Relaxed structures: In0.4375Ga0.5625As/In0.4375Al0.5Ga0.0625As0.25P0.75 on In0.375Al0.625As(001)

Each layer is strained to the substrate's lattice, and an alloy is one quasirandom cell.

Bulk In0.4375Al0.5Ga0.0625As0.25P0.75, strained in its (001) plane (8 Al, 4 As, 1 Ga, 7 In and 12 P atoms), relaxed in r2SCAN+rVV10:
32
Lattice="8.235 0 0 0 8.235 0 0 0 11.0867" pbc="T T T"
In 8.196 0.009 0.71
Al 4.153 8.208 0.689
Al 4.14 4.143 0.762
Al 8.213 4.112 0.777
P 2.074 4.223 2.003
P 6.156 4.111 2.112
As 2.169 8.131 2.093
As 6.058 0.006 2.211
In 2.117 2.125 3.471
Al 6.127 2.122 3.491
Al 2.101 6.106 3.458
Al 6.134 6.112 3.471
P 0.004 6.15 4.635
P 8.135 2.08 4.748
P 4.113 6.138 4.825
P 4.226 2.087 4.935
In 0.007 8.199 6.145
Ga 4.115 8.208 6.149
Al 4.139 4.138 6.194
In 8.195 4.153 6.206
P 2.164 0.011 7.518
P 2.168 4.109 7.495
P 6.046 4.223 7.606
As 6.075 8.139 7.638
In 2.117 2.083 9.022
Al 6.081 6.112 9.026
In 2.157 6.159 8.985
In 6.125 2.127 9.062
As 8.14 6.056 10.355
P 0.013 2.183 10.471
P 4.223 6.154 10.506
P 4.111 2.076 10.614

A superlattice of the two layers (14 Al, 30 As, 15 Ga, 19 In and 18 P atoms), relaxed in r2SCAN:
96
Lattice="8.235 0 0 0 8.235 0 0 0 34.2124" pbc="T T T"
In 8.2 4.144 0.743
Ga 4.16 8.192 0.735
In 8.202 8.193 0.703
Ga 4.156 4.144 0.75
As 2.163 4.198 2.161
As 2.149 8.147 2.16
As 6.072 4.129 2.272
As 6.093 8.217 2.273
Ga 2.113 6.163 3.619
In 2.105 2.064 3.664
Ga 6.121 2.068 3.651
Ga 6.13 6.163 3.659
As 0.009 6.097 4.96
As 8.122 2.147 5.071
As 4.115 6.178 5.089
As 4.225 2.05 5.202
Ga 4.144 4.15 6.516
Ga 8.195 4.159 6.494
Ga 4.155 8.196 6.529
In 8.202 8.204 6.526
As 2.062 4.12 7.839
As 2.17 0.004 7.933
As 6.158 4.225 7.954
As 6.069 8.134 8.047
In 2.13 2.085 9.494
In 6.12 2.083 9.499
In 2.118 6.156 9.49
Ga 6.12 6.161 9.49
As 8.13 6.179 10.87
As 0.009 2.057 10.988
As 4.226 6.165 11.081
As 4.123 2.066 11.202
Ga 4.156 4.152 12.529
In 8.199 4.156 12.509
Ga 4.158 8.198 12.547
In 8.201 8.197 12.521
As 2.159 4.235 13.933
As 6.075 4.116 14.046
As 2.15 8.124 13.976
As 6.091 0.007 14.088
In 2.103 2.085 15.422
Ga 2.111 6.155 15.447
Ga 6.131 6.156 15.438
Ga 6.117 2.087 15.469
As 8.224 6.069 16.76
As 8.143 2.182 16.862
As 4.136 6.163 16.896
As 4.196 2.079 17.001
Al 4.142 4.153 18.346
Al 8.197 4.159 18.33
Al 4.149 8.209 18.281
In 8.19 8.211 18.265
P 2.061 4.219 19.574
P 6.157 4.14 19.699
As 2.156 8.143 19.677
As 6.064 8.226 19.796
Al 2.098 6.108 21.044
In 2.103 2.128 21.067
Al 6.131 2.126 21.07
Al 6.133 6.119 21.083
P 0.008 6.151 22.241
P 8.125 2.084 22.352
P 4.105 6.138 22.429
P 4.226 2.093 22.523
Al 4.137 4.138 23.803
In 8.195 4.154 23.821
In 0.004 8.201 23.757
Ga 4.111 8.215 23.759
P 2.163 0.012 25.137
P 2.168 4.108 25.116
P 6.043 4.222 25.226
As 6.074 8.138 25.258
In 2.155 6.159 26.615
In 2.117 2.082 26.652
In 6.128 2.125 26.693
Al 6.08 6.109 26.656
As 8.139 6.053 27.995
P 0.015 2.179 28.112
P 4.223 6.15 28.142
P 4.11 2.073 28.25
Al 4.155 8.205 29.42
In 8.196 0.006 29.45
Al 4.139 4.139 29.498
Al 8.218 4.106 29.513
P 6.157 4.101 30.849
P 2.078 4.22 30.756
As 2.175 8.117 30.833
As 6.054 0.007 30.953
In 2.124 2.108 32.217
Al 2.108 6.104 32.225
Al 6.142 6.104 32.204
Al 6.126 2.121 32.251
P 8.229 6.15 33.388
P 8.143 2.068 33.499
P 4.145 6.135 33.581
P 4.219 2.079 33.705
